Relaxed structures: WCo2

In WCo2, every Co atom was replaced by Rh, Ag, Pt or Au. Each began in the structure of WCo2, and the atoms and the lattice relaxed within its symmetry.

WCo2 (Immm), spin-polarized, relaxed in rev-vdW-DF2 (VASP):
{"group": "Immm", "cell": {"a": 2.616, "b": 3.552, "c": 7.747}, "sites": [["Co", "4i", 0, 0, 0.3288], ["W", "2a", 0, 0, 0]]}

WRh2 (Immm), relaxed in PBEsol (our DFT code):
{"group": "Immm", "cell": {"a": 2.717, "b": 3.8, "c": 8.221}, "sites": [["Rh", "4i", 0, 0, 0.3345], ["W", "2a", 0, 0, 0]]}

WAg2 (Immm), unstable to distortion according to a learned potential, relaxed in rev-vdW-DF2 (VASP):
{"group": "Immm", "cell": {"a": 2.676, "b": 4.252, "c": 8.673}, "sites": [["Ag", "4i", 0, 0, 0.3345], ["W", "2a", 0, 0, 0]]}

WAu2 (Immm), unstable to distortion according to a learned potential, relaxed in PBEsol (our DFT code):
{"group": "Immm", "cell": {"a": 2.831, "b": 4.097, "c": 8.419}, "sites": [["Au", "4i", 0, 0, 0.3367], ["W", "2a", 0, 0, 0]]}

WRh2 (Immm), held on the lattice of WCo2, relaxed in PBEsol (our DFT code):
{"group": "Immm", "cell": {"a": 2.607, "b": 3.536, "c": 7.713}, "sites": [["Rh", "4i", 0, 0, 0.3335], ["W", "2a", 0, 0, 0]]}
